Relaxed structures: Pa-3 FeS2(100) on P-421m BaSe3(001)

2 cells of FeS2(100) on 1 of BaSe3(001), with [01-1] along [100]; the film is strained by −4.1% and −4.1% in the plane and +0.9% along its normal. The learned potential PET-MAD placed the film on the substrate, for up to three pairs of terminations. DFT then relaxed up to 6 Å on each side of the interface, with the rest of the substrate held and the rest of the film rigid, and the same atoms of each slab alone.

The interface (12 Ba, 36 Fe, 72 S and 36 Se atoms), relaxed in r2SCAN+rVV10:
156
Lattice="7.3075 0 0 0 7.3075 0 0 0 64" pbc="T T F"
Se 5.935 2.296 7.171
Se 1.35 5.029 7.181
Se 7.296 3.659 8.561
Ba 7.306 0.019 9.095
Ba 3.65 3.667 9.092
Se 3.659 0.01 9.945
Se 2.22 1.436 11.182
Se 5.088 5.875 11.174
Se 5.886 2.237 11.347
Se 1.414 5.074 11.345
Se 0 3.654 12.649
Ba 0 0 13.373
Ba 3.654 3.654 13.373
Se 3.654 0 14.098
Se 2.256 1.397 15.43
Se 5.051 5.91 15.43
Se 5.91 2.256 15.546
Se 1.397 5.051 15.546
Se 0 3.654 16.878
Ba 0 0 17.602
Ba 3.654 3.654 17.602
Se 3.654 0 18.326
Se 2.256 1.397 19.658
Se 5.051 5.91 19.658
Se 5.91 2.256 19.774
Se 1.397 5.051 19.774
Se 0 3.654 21.106
Ba 0 0 21.831
Ba 3.654 3.654 21.831
Se 3.654 0 22.555
Se 2.256 1.397 23.887
Se 5.051 5.91 23.887
Se 5.91 2.256 24.003
Se 1.397 5.051 24.003
Se 0 3.654 25.335
Ba 0 0 26.059
Ba 3.654 3.654 26.059
Se 3.638 0.012 26.743
Se 2.263 1.405 28.097
Se 5.045 5.94 28.081
Se 1.409 5.095 28.256
Se 5.882 2.247 28.351
Se 0.018 3.693 29.583
Ba 3.644 3.704 30.283
Ba 7.306 7.299 30.323
Se 2.01 1.701 32.107
Se 5.156 5.768 32.125
Se 2.752 6.587 32.185
S 0.981 4.315 33.697
S 3.863 3.455 33.817
S 0.131 7.141 33.766
S 4.75 0.77 33.914
Fe 2.007 2.492 34.386
Fe 2.012 6.188 34.385
Fe 5.622 6.185 34.427
Fe 5.646 2.543 34.59
S 0.181 1.523 35.026
S 6.654 4.371 35.039
S 3.811 5.176 35.02
S 2.998 0.702 35.072
S 4.824 2.53 36.533
S 2.005 3.361 36.476
S 1.169 6.175 36.479
S 5.661 7.006 36.505
Fe 0.189 0.686 37.13
Fe 3.836 0.691 37.147
Fe 3.834 4.346 37.137
Fe 0.193 4.353 37.128
S 2.012 1.677 37.769
S 6.522 2.518 37.789
S 5.669 5.326 37.774
S 2.852 6.169 37.77
S 4.687 0.689 39.21
S 3.842 3.5 39.209
S 1.033 4.343 39.21
S 0.188 7.154 39.209
Fe 2.014 2.519 39.85
Fe 5.669 2.519 39.85
Fe 2.015 6.173 39.85
Fe 5.668 6.173 39.85
S 2.997 0.698 40.49
S 0.188 1.538 40.489
S 6.651 4.351 40.49
S 3.841 5.192 40.489
S 4.823 2.524 41.933
S 2.016 3.367 41.933
S 1.169 6.178 41.933
S 5.67 7.02 41.933
Fe 0.19 0.694 42.569
Fe 3.841 0.693 42.571
Fe 0.187 4.346 42.571
Fe 3.844 4.347 42.569
S 2.017 1.673 43.211
S 6.515 2.515 43.209
S 5.671 5.327 43.211
S 2.861 6.169 43.209
S 3.842 3.5 44.649
S 0.188 7.154 44.649
S 4.687 0.689 44.65
S 1.033 4.343 44.65
Fe 2.014 2.519 45.29
Fe 5.669 2.519 45.29
Fe 2.015 6.173 45.29
Fe 5.668 6.173 45.29
S 2.997 0.698 45.93
S 0.188 1.538 45.929
S 6.651 4.351 45.93
S 3.841 5.192 45.929
S 4.823 2.524 47.373
S 2.016 3.367 47.372
S 1.169 6.178 47.373
S 5.67 7.02 47.372
Fe 0.19 0.694 48.009
Fe 3.841 0.693 48.01
Fe 0.187 4.346 48.01
Fe 3.844 4.347 48.009
S 6.515 2.515 48.649
S 2.861 6.169 48.649
S 2.017 1.673 48.651
S 5.671 5.327 48.651
S 4.687 0.689 50.09
S 3.842 3.5 50.089
S 1.033 4.343 50.09
S 0.188 7.154 50.089
Fe 2.014 2.519 50.73
Fe 5.669 2.519 50.729
Fe 2.015 6.173 50.729
Fe 5.668 6.173 50.73
S 2.997 0.698 51.369
S 0.188 1.538 51.369
S 6.651 4.351 51.369
S 3.841 5.192 51.369
S 4.825 2.52 52.801
S 2.017 3.365 52.802
S 1.171 6.174 52.801
S 5.67 7.019 52.802
Fe 0.197 0.699 53.436
Fe 3.836 0.688 53.437
Fe 0.183 4.342 53.437
Fe 3.85 4.353 53.436
S 2.026 1.667 54.088
S 6.522 2.509 54.086
S 5.68 5.32 54.088
S 2.868 6.163 54.086
S 4.721 0.657 55.568
S 3.878 3.466 55.569
S 1.067 4.311 55.568
S 0.225 7.12 55.569
Fe 2.038 2.442 56.031
Fe 5.748 2.497 56.033
Fe 5.692 6.096 56.031
Fe 2.094 6.151 56.033
S 3.035 0.691 56.822
S 0.191 1.5 56.821
S 6.689 4.344 56.822
S 3.845 5.154 56.821

The strained slab of Pa-3 FeS2(100) alone (36 Fe and 72 S atoms), relaxed in r2SCAN+rVV10:
108
Lattice="7.3075 0 0 0 7.3075 0 0 0 38.4" pbc="T T F"
S 4.655 0.686 7.651
S 3.852 3.538 7.651
S 1.002 4.34 7.651
S 0.199 7.191 7.651
Fe 1.978 2.583 8.429
Fe 5.61 2.56 8.429
Fe 1.956 6.214 8.429
Fe 5.632 6.236 8.429
S 2.976 0.737 8.942
S 0.148 1.563 8.942
S 6.63 4.391 8.942
S 3.801 5.217 8.942
S 4.812 2.541 10.403
S 1.997 3.381 10.403
S 1.158 6.195 10.403
S 5.651 7.035 10.403
Fe 0.178 0.699 11.043
Fe 3.839 0.707 11.043
Fe 0.185 4.361 11.044
Fe 3.831 4.353 11.043
S 2.008 1.684 11.688
S 6.508 2.53 11.689
S 5.662 5.338 11.688
S 2.854 6.184 11.689
S 4.683 0.699 13.121
S 3.838 3.51 13.12
S 1.029 4.353 13.121
S 0.185 7.163 13.12
Fe 2.01 2.529 13.761
Fe 5.665 2.529 13.76
Fe 2.011 6.183 13.76
Fe 5.664 6.182 13.761
S 2.993 0.707 14.4
S 0.184 1.548 14.399
S 6.647 4.361 14.4
S 3.838 5.202 14.399
S 4.819 2.534 15.843
S 2.012 3.376 15.843
S 1.166 6.188 15.843
S 5.666 7.03 15.843
Fe 0.186 0.703 16.479
Fe 3.837 0.702 16.481
Fe 0.184 4.356 16.481
Fe 3.84 4.357 16.479
S 2.013 1.683 17.121
S 6.511 2.525 17.119
S 5.667 5.336 17.121
S 2.857 6.178 17.119
S 4.683 0.699 18.56
S 3.838 3.51 18.559
S 1.029 4.353 18.56
S 0.185 7.163 18.559
Fe 2.01 2.529 19.2
Fe 5.665 2.529 19.2
Fe 2.011 6.183 19.2
Fe 5.664 6.182 19.2
S 2.993 0.707 19.84
S 0.184 1.548 19.839
S 6.647 4.361 19.84
S 3.838 5.202 19.839
S 4.819 2.534 21.283
S 2.012 3.376 21.282
S 1.166 6.188 21.283
S 5.666 7.03 21.282
Fe 0.186 0.703 21.919
Fe 3.837 0.702 21.921
Fe 0.184 4.356 21.921
Fe 3.84 4.357 21.919
S 2.013 1.683 22.561
S 6.511 2.525 22.559
S 5.667 5.336 22.561
S 2.857 6.178 22.559
S 4.683 0.699 24
S 3.838 3.51 23.999
S 1.029 4.353 24
S 0.185 7.163 23.999
Fe 2.01 2.529 24.64
Fe 5.665 2.529 24.64
Fe 2.011 6.183 24.64
Fe 5.664 6.182 24.64
S 2.993 0.707 25.279
S 0.184 1.548 25.279
S 6.647 4.361 25.279
S 3.838 5.202 25.279
S 4.821 2.53 26.711
S 2.013 3.375 26.712
S 1.167 6.184 26.711
S 5.667 7.029 26.712
Fe 0.193 0.709 27.346
Fe 3.833 0.697 27.348
Fe 0.179 4.351 27.348
Fe 3.847 4.363 27.346
S 2.022 1.676 27.998
S 6.518 2.519 27.996
S 5.676 5.33 27.998
S 2.865 6.172 27.996
S 4.717 0.667 29.478
S 3.875 3.476 29.48
S 1.064 4.321 29.478
S 0.221 7.13 29.48
Fe 2.035 2.452 29.941
Fe 5.744 2.506 29.943
Fe 5.688 6.105 29.941
Fe 2.091 6.16 29.943
S 3.032 0.7 30.732
S 0.187 1.509 30.731
S 6.685 4.354 30.732
S 3.841 5.163 30.731
